Relaxed structures from a DFT study of a free-standing (-111) film of 5 cation layers cut from monoclinic (P21/c) ZrO2; with 3 NH3 taken up on each face per 44 Å² cell

They can include metastable forms, forms that only their symmetry keeps from distorting, and reference structures, such as a clean host or a free molecule. Many lattices were held, and may come from another functional. Learned potentials proposed many of the starting structures, and made any amorphous part.

A film (18 H, 6 N, 40 O and 20 Zr atoms), relaxed in r2SCAN+rVV10:
84
Lattice="6.7597 0 0 3.2553 6.5656 0 0 0 33.4" pbc="T T F"
H 3.645 4.909 7.024
H 5.261 2.127 7.203
H 5.321 0.501 7.444
H 5.157 4.469 7.54
N 4.349 5.048 7.739
H 4.653 6.039 7.737
N 5.623 1.398 7.807
H 6.651 1.409 7.769
H 2.679 1.563 7.972
O 1.873 1.129 8.269
H 8.126 5.057 8.265
H 8.307 3.427 8.445
N 8.428 4.329 8.904
O 5.585 3.585 9.644
O 0.087 0.104 9.891
Zr 3.657 4.524 10.027
O 3.379 2.478 10.118
O 7.229 6.547 10.19
Zr 5.376 1.573 10.267
Zr 2.013 0.917 10.405
Zr 7.062 4.547 10.73
O 7.373 2.363 11.049
O 5.163 5.486 11.266
O 9.046 4.675 11.579
O 5.162 1.847 12.272
O 2.353 1.157 12.643
O 6.876 4.291 12.872
Zr 7.13 2.068 13.177
O 0.17 0.037 13.386
Zr 5.374 5.711 13.457
Zr 8.873 5.022 13.601
O 4.064 4.118 13.67
Zr 3.858 2.087 13.868
O 7.363 6.442 14.204
O 1.878 3.009 14.391
O 5.813 2.248 14.759
O 5.178 6.061 15.466
O 9.122 5.28 15.835
O 3.632 1.859 16.017
Zr 7.136 6.206 16.353
O 6.935 4.172 16.527
Zr 2.129 3.269 16.624
Zr 5.62 2.6 16.772
O 7.573 1.697 16.87
Zr 3.865 6.23 17.044
O 4.116 4.011 17.379
O 5.385 0.59 17.563
O 5.824 6.374 17.932
O 1.935 3.623 18.637
O 5.869 2.861 19.007
O 3.64 5.995 19.193
Zr 3.89 3.784 19.529
O 3.683 1.754 19.726
Zr 5.634 0.849 19.797
Zr 2.374 0.161 19.94
O 7.578 5.835 20.012
Zr 7.377 3.805 20.219
O 0.872 1.582 20.525
O 5.395 4.715 20.753
O 2.586 4.024 21.124
O 5.461 1.197 21.818
O 2.585 0.386 22.131
O 7.135 3.51 22.348
Zr 0.687 1.327 22.667
Zr 5.735 4.956 22.993
Zr 2.372 4.3 23.129
O 3.774 5.892 23.207
O 4.369 3.395 23.278
Zr 4.092 1.349 23.371
O 7.661 5.769 23.507
O 2.163 2.289 23.752
N 6.08 1.545 24.493
H 6.199 2.447 24.951
H 6.383 0.818 25.133
O 5.873 4.746 25.129
H 5.067 4.313 25.427
H 7.852 4.467 25.626
N 8.88 4.479 25.589
N 3.398 0.828 25.658
H 6.346 6.403 25.66
H 2.59 1.41 25.855
H 9.181 5.379 25.946
H 2.482 3.755 26.2
H 4.099 0.965 26.376

A film (18 H, 6 N, 40 O and 20 Zr atoms), relaxed in r2SCAN+rVV10:
84
Lattice="6.7597 0 0 3.2553 6.5656 0 0 0 33.4" pbc="T T F"
H 3.694 4.994 7.008
H 5.291 1.963 7.209
H 5.059 4.216 7.546
H 5.202 0.39 7.653
N 4.397 4.959 7.737
H 4.912 5.849 7.747
H 3.86 1.347 7.803
N 4.887 1.326 7.885
H 1.136 1.113 8.024
H 8.137 4.983 8.23
O 2.065 1.148 8.271
H 8.432 3.384 8.481
N 8.448 4.306 8.919
O 5.599 3.584 9.646
O 0.105 0.162 9.793
Zr 3.662 4.543 10.039
O 7.233 6.558 10.219
Zr 5.388 1.59 10.281
O 3.389 2.523 10.257
Zr 2.047 0.942 10.414
Zr 7.07 4.56 10.736
O 7.384 2.369 11.069
O 5.152 5.509 11.261
O 9.045 4.755 11.576
O 5.183 1.823 12.295
O 2.36 1.156 12.669
O 6.881 4.301 12.869
Zr 7.14 2.071 13.192
O 0.183 0.046 13.426
Zr 5.381 5.717 13.472
O 4.067 4.121 13.647
Zr 8.879 5.033 13.609
Zr 3.87 2.095 13.876
O 7.372 6.445 14.222
O 1.887 3.025 14.399
O 5.82 2.277 14.77
O 5.192 6.041 15.481
O 9.134 5.282 15.848
O 3.642 1.863 16.025
Zr 7.149 6.207 16.366
Zr 2.141 3.273 16.636
O 6.95 4.176 16.556
Zr 5.631 2.603 16.785
O 7.583 1.697 16.865
Zr 3.876 6.232 17.057
O 4.128 4.011 17.394
O 5.397 0.595 17.575
O 5.834 6.388 17.943
O 1.949 3.615 18.652
O 5.883 2.861 19.021
O 3.652 5.995 19.204
Zr 3.902 3.783 19.543
O 3.698 1.754 19.746
Zr 5.648 0.849 19.811
Zr 2.388 0.161 19.952
O 7.591 5.833 20.018
Zr 7.39 3.805 20.232
O 0.886 1.581 20.539
O 5.408 4.716 20.766
O 2.598 4.027 21.137
O 5.476 1.194 21.831
O 2.599 0.386 22.145
O 7.148 3.509 22.361
Zr 0.701 1.326 22.68
Zr 5.748 4.956 23.006
Zr 2.385 4.299 23.143
O 3.788 5.891 23.221
O 4.382 3.394 23.29
Zr 4.106 1.348 23.383
O 7.674 5.768 23.519
O 2.177 2.288 23.766
N 6.094 1.545 24.506
H 6.211 2.448 24.963
H 6.398 0.82 25.147
O 5.884 4.747 25.142
H 5.076 4.316 25.439
H 7.858 4.465 25.637
N 8.886 4.483 25.603
N 3.411 0.831 25.671
H 6.358 6.407 25.676
H 2.603 1.415 25.858
H 9.178 5.389 25.952
H 2.49 3.77 26.224
H 4.108 0.972 26.392

A film (18 H, 6 N, 40 O and 20 Zr atoms), relaxed in r2SCAN+rVV10:
84
Lattice="6.7597 0 0 3.2553 6.5656 0 0 0 33.4" pbc="T T F"
H 3.666 4.937 7.005
H 5.281 2.135 7.178
H 5.35 0.513 7.44
H 5.175 4.492 7.527
N 4.367 5.073 7.723
H 4.673 6.064 7.723
N 5.645 1.416 7.793
H 6.673 1.433 7.758
H 2.697 1.589 7.96
H 8.138 5.078 8.25
O 1.89 1.155 8.257
H 8.323 3.449 8.433
N 8.444 4.352 8.889
O 5.601 3.608 9.629
O 0.103 0.128 9.877
Zr 3.672 4.549 10.01
O 3.395 2.503 10.108
O 3.989 0.005 10.173
Zr 5.391 1.597 10.251
Zr 2.03 0.94 10.393
Zr 7.077 4.57 10.717
O 7.388 2.387 11.036
O 5.179 5.51 11.252
O 9.061 4.704 11.564
O 5.178 1.866 12.259
O 2.368 1.179 12.632
O 6.891 4.315 12.858
Zr 7.145 2.09 13.163
O 0.186 0.062 13.38
Zr 5.389 5.734 13.447
O 4.077 4.141 13.649
Zr 8.888 5.045 13.585
Zr 3.875 2.113 13.855
O 7.379 6.465 14.195
O 1.893 3.033 14.376
O 5.827 2.283 14.744
O 5.195 6.069 15.457
O 9.137 5.298 15.824
O 3.649 1.882 16.004
Zr 7.153 6.227 16.34
O 6.952 4.196 16.536
Zr 2.145 3.289 16.616
O 7.585 1.716 16.842
Zr 5.636 2.62 16.762
Zr 3.879 6.25 17.035
O 4.133 4.029 17.377
O 5.4 0.611 17.551
O 5.837 6.419 17.918
O 1.954 3.614 18.631
O 5.886 2.866 19.002
O 3.656 6.013 19.179
Zr 3.903 3.796 19.526
Zr 5.653 0.859 19.793
O 3.706 1.771 19.754
Zr 2.391 0.176 19.927
O 7.589 5.846 19.973
Zr 7.392 3.822 20.208
O 0.89 1.591 20.53
O 5.413 4.737 20.73
O 2.588 4.069 21.107
O 5.485 1.137 21.824
O 2.619 0.384 22.137
O 7.146 3.522 22.33
Zr 0.701 1.333 22.663
Zr 5.721 4.95 22.98
O 4.38 3.368 23.142
Zr 2.38 4.3 23.122
O 3.79 5.899 23.177
Zr 4.109 1.348 23.364
O 7.664 5.73 23.607
O 2.171 2.307 23.757
N 6.083 1.587 24.481
H 6.1 2.51 24.917
O 5.701 4.749 25.122
H 6.398 0.913 25.171
H 6.63 4.786 25.37
N 2.882 4.574 25.515
H 2.853 0.042 25.648
H 3.909 4.561 25.594
N 3.372 0.93 25.664
H 9.319 5.509 25.742
H 2.711 1.674 25.858
H 2.483 3.938 26.195
H 4.072 0.89 26.395
